Relaxed structures from a DFT study of the aqueous cleavage of the Si-C bond of Si(OH)3-CH=CH2 (a cluster model of a low-k film, as made or after a plasma) by F⁻; 3 further explicit waters

They can include metastable forms and fragments. Learned potentials proposed many of the starting structures.

The reactants' complex (2 C, 1 F, 12 H, 6 O and 1 Si atoms, charge -1, singlet), relaxed in B3LYP-D4 in a continuum of water:
22
pbc="F F F"
C -2.675 1.573 -2.563
C -1.675 2.054 -1.806
Si -0.552 1.021 -0.769
O 0.989 1.143 -1.329
O -1.065 -0.546 -0.847
O -0.634 1.589 0.778
F 2.596 -0.268 0.088
O 0.196 -1.999 2.739
O 0.915 -2.2 0.095
O 1.364 0.525 2.285
H -2.895 0.501 -2.615
H -3.317 2.228 -3.163
H -1.513 3.141 -1.8
H 1.685 0.626 -0.82
H -0.418 -1.234 -0.555
H 0.065 1.254 1.402
H 0.713 -2.602 3.294
H 0.45 -2.223 1.812
H 1.216 -2.982 -0.39
H 1.663 -1.529 0.057
H 1.925 0.248 1.513
H 0.966 -0.318 2.594

The products' complex (2 C, 1 F, 12 H, 6 O and 1 Si atoms, charge -1, singlet), relaxed in B3LYP-D4 in a continuum of water:
22
pbc="F F F"
C -1.706 -1.119 0.944
C -0.663 -1.734 1.511
Si 0.459 1.899 0.316
O 1.465 0.885 -0.351
O 0.051 1.568 1.887
O -0.911 2.193 -0.54
F 1.122 3.377 0.517
O -1.444 0.555 -2.644
O 2.994 -0.653 1.178
O 0.649 -1.023 -1.944
H -2.636 -0.94 1.493
H -1.671 -0.771 -0.093
H -0.695 -2.086 2.547
H 2.406 -0.065 0.618
H -0.336 0.685 2.017
H 0.265 -1.912 0.957
H -1.255 0.948 -3.509
H -0.711 -0.097 -2.487
H 2.382 -1.271 1.604
H -1.098 1.631 -1.335
H 0.353 -1.755 -1.382
H 0.978 -0.314 -1.303

An intermediate (2 C, 1 F, 12 H, 6 O and 1 Si atoms, charge -1, singlet), relaxed in B3LYP-D4 in a continuum of water:
22
pbc="F F F"
C 1.813 2.095 -1.997
C 2.147 1.407 -0.893
Si 0.999 0.344 0.151
O -0.216 0.061 -1.083
O 1.35 -1.319 0.244
O -0.224 1.043 1.106
F 2.098 0.582 1.546
O -2.543 -1.228 -0.587
O -2.824 0.417 1.676
O -0.749 -3.143 0.455
H 0.798 2.072 -2.409
H 2.536 2.72 -2.536
H 3.187 1.503 -0.549
H 0.15 -0.341 -1.882
H 2.029 -1.513 0.907
H 0.13 1.35 1.952
H -2.843 -0.748 0.214
H -1.703 -0.748 -0.818
H -2.798 -0.072 2.512
H -1.879 0.642 1.485
H 0.026 -2.539 0.392
H -1.484 -2.587 0.115

A reactant or product on its own (2 C, 6 H, 3 O and 1 Si atoms, singlet), relaxed in B3LYP-D4 in a continuum of water:
12
pbc="F F F"
C 1.51 -1.035 0.882
C 0.306 -0.459 1.038
Si -0.606 0.404 -0.309
O 0.299 0.53 -1.681
O -1.063 1.862 0.295
O -1.996 -0.348 -0.77
H 2.04 -1.017 -0.077
H 2.02 -1.548 1.705
H -0.171 -0.513 2.027
H 1.204 0.868 -1.618
H -1.611 2.448 -0.25
H -1.934 -1.192 -1.243

A reactant or product on its own (2 C and 4 H atoms, singlet), relaxed in B3LYP-D4 in a continuum of water:
6
pbc="F F F"
C -0.497 -0.118 -0.429
C 0.497 0.118 0.429
H -0.918 -1.121 -0.561
H -0.934 0.682 -1.038
H 0.933 -0.682 1.038
H 0.918 1.121 0.561
